Relaxed structures: AgF2

Films of AgF2 with (010) faces were cut to different thicknesses. Each has the bulk's composition, and bare surfaces. The in-plane lattice was held at the bulk's, and all atoms relaxed.

AgF2 (Pbcn), relaxed in r2SCAN:
{"group": "Pbcn", "cell": {"a": 5.542, "b": 10.481, "c": 5.709}, "sites": [["Ag", "8d", 0.1829, 0.1328, 0.5321], ["F", "4c", 0, 0.224, 0.25], ["F", "4c", 0, 0.2699, 0.75], ["F", "8d", 0.2441, 0.4753, 0.3253]]}

AgF2 (Pbcn), relaxed in PBEsol:
{"group": "Pbcn", "cell": {"a": 5.659, "b": 10.484, "c": 5.711}, "sites": [["Ag", "8d", 0.172, 0.1315, 0.5257], ["F", "4c", 0, 0.2283, 0.25], ["F", "4c", 0, 0.265, 0.75], ["F", "8d", 0.2476, 0.4802, 0.3099]]}

The (010) surface of AgF2 (Pbcn), 5.3 Å film, relaxed in r2SCAN:
12
Lattice="5.7097 0 0 0 5.5422 0 0 0 17.6558" pbc="T T F"
F 4.972 1.219 7.107
F 3.593 4.324 7.107
Ag 3.078 0.955 7.797
Ag 5.486 4.587 7.797
F 1.427 2.771 8.06
F 1.427 0 8.388
F 4.282 2.771 9.268
F 4.282 0 9.596
Ag 0.224 1.816 9.859
Ag 2.631 3.726 9.859
F 2.117 1.553 10.549
F 0.738 3.99 10.549

The (010) surface of AgF2 (Pbcn), 5.3 Å film, relaxed in PBEsol:
12
Lattice="5.711 0 0 0 5.6582 0 0 0 17.6558" pbc="T T F"
F 4.955 1.227 7.12
F 3.612 4.431 7.12
Ag 3.087 0.935 7.832
Ag 5.479 4.723 7.832
F 1.428 2.829 8.05
F 1.428 0 8.421
F 4.283 2.829 9.235
F 4.283 0 9.606
Ag 0.232 1.894 9.824
Ag 2.624 3.764 9.824
F 2.099 1.602 10.536
F 0.756 4.056 10.536

The (010) surface of AgF2 (Pbcn), 10.6 Å film, relaxed in r2SCAN:
24
Lattice="5.7097 0 0 0 5.5422 0 0 0 22.9541" pbc="T T F"
F 4.949 1.266 6.996
F 3.616 4.276 6.996
Ag 3.112 0.944 7.783
Ag 5.453 4.598 7.783
F 1.427 0 8.426
F 1.427 2.771 8.581
F 4.282 2.771 9.243
F 4.282 0 9.445
Ag 0.207 1.751 10.098
Ag 2.648 3.791 10.098
F 1.955 1.371 11.116
F 0.9 4.171 11.116
F 4.81 1.371 11.838
F 3.754 4.171 11.838
Ag 3.062 1.751 12.856
Ag 5.502 3.791 12.856
F 1.427 0 13.51
F 1.427 2.771 13.711
F 4.282 2.771 14.373
F 4.282 0 14.528
Ag 0.257 0.944 15.171
Ag 2.598 4.598 15.171
F 2.094 1.266 15.958
F 0.761 4.276 15.958

The (010) surface of AgF2 (Pbcn), 10.6 Å film, relaxed in PBEsol:
24
Lattice="5.711 0 0 0 5.6582 0 0 0 22.9541" pbc="T T F"
F 4.922 1.259 6.963
F 3.645 4.399 6.963
Ag 3.114 0.906 7.778
Ag 5.452 4.753 7.778
F 1.428 0 8.43
F 1.428 2.829 8.619
F 4.283 2.829 9.184
F 4.283 0 9.451
Ag 0.179 1.842 10.1
Ag 2.677 3.816 10.1
F 1.89 1.434 11.154
F 0.965 4.224 11.154
F 4.746 1.434 11.8
F 3.821 4.224 11.8
Ag 3.034 1.842 12.854
Ag 5.533 3.816 12.854
F 1.428 0 13.503
F 1.428 2.829 13.77
F 4.283 2.829 14.335
F 4.283 0 14.524
Ag 0.259 0.906 15.177
Ag 2.597 4.753 15.177
F 2.066 1.259 15.991
F 0.789 4.399 15.991

The (010) surface of AgF2 (Pbcn), 15.9 Å film, relaxed in r2SCAN:
36
Lattice="5.7097 0 0 0 5.5422 0 0 0 28.2524" pbc="T T F"
F 4.949 1.261 7.012
F 3.616 4.282 7.012
Ag 3.112 0.941 7.805
Ag 5.452 4.601 7.805
F 1.427 0 8.455
F 1.427 2.771 8.631
F 4.282 2.771 9.254
F 4.282 0 9.472
Ag 0.2 1.752 10.135
Ag 2.655 3.79 10.135
F 1.909 1.342 11.219
F 0.945 4.2 11.219
F 4.784 1.376 11.854
F 3.78 4.167 11.854
Ag 3.057 1.75 12.904
Ag 5.508 3.793 12.904
F 1.427 2.771 13.814
F 1.427 0 13.896
F 4.282 0 14.439
F 4.282 2.771 14.357
Ag 0.202 1.021 15.348
Ag 2.653 4.521 15.348
F 1.93 1.396 16.399
F 0.925 4.147 16.399
F 4.764 1.429 17.033
F 3.8 4.114 17.033
Ag 3.054 1.019 18.117
Ag 5.51 4.524 18.117
F 1.427 2.771 18.781
F 1.427 0 18.998
F 4.282 0 19.621
F 4.282 2.771 19.797
Ag 0.257 1.83 20.448
Ag 2.597 3.712 20.448
F 2.094 1.51 21.241
F 0.761 4.032 21.241

The (010) surface of AgF2 (Pbcn), 15.9 Å film, relaxed in PBEsol:
36
Lattice="5.711 0 0 0 5.6582 0 0 0 28.2524" pbc="T T F"
F 4.922 1.256 6.974
F 3.644 4.402 6.974
Ag 3.115 0.904 7.792
Ag 5.451 4.754 7.792
F 1.428 0 8.45
F 1.428 2.829 8.674
F 4.283 2.829 9.188
F 4.283 0 9.471
Ag 0.166 1.839 10.135
Ag 2.689 3.819 10.135
F 1.832 1.4 11.263
F 1.024 4.258 11.263
F 4.709 1.431 11.809
F 3.858 4.227 11.809
Ag 3.025 1.856 12.889
Ag 5.542 3.802 12.889
F 1.428 0 13.939
F 1.428 2.829 13.854
F 4.283 2.829 14.314
F 4.283 0 14.398
Ag 0.169 0.973 15.363
Ag 2.686 4.685 15.363
F 1.854 1.398 16.443
F 1.002 4.26 16.443
F 4.687 1.429 16.989
F 3.879 4.229 16.989
Ag 3.022 0.99 18.117
Ag 5.545 4.669 18.117
F 1.428 2.829 18.782
F 1.428 0 19.064
F 4.283 0 19.578
F 4.283 2.829 19.802
Ag 0.26 1.925 20.46
Ag 2.596 3.733 20.46
F 2.067 1.573 21.279
F 0.789 4.085 21.279
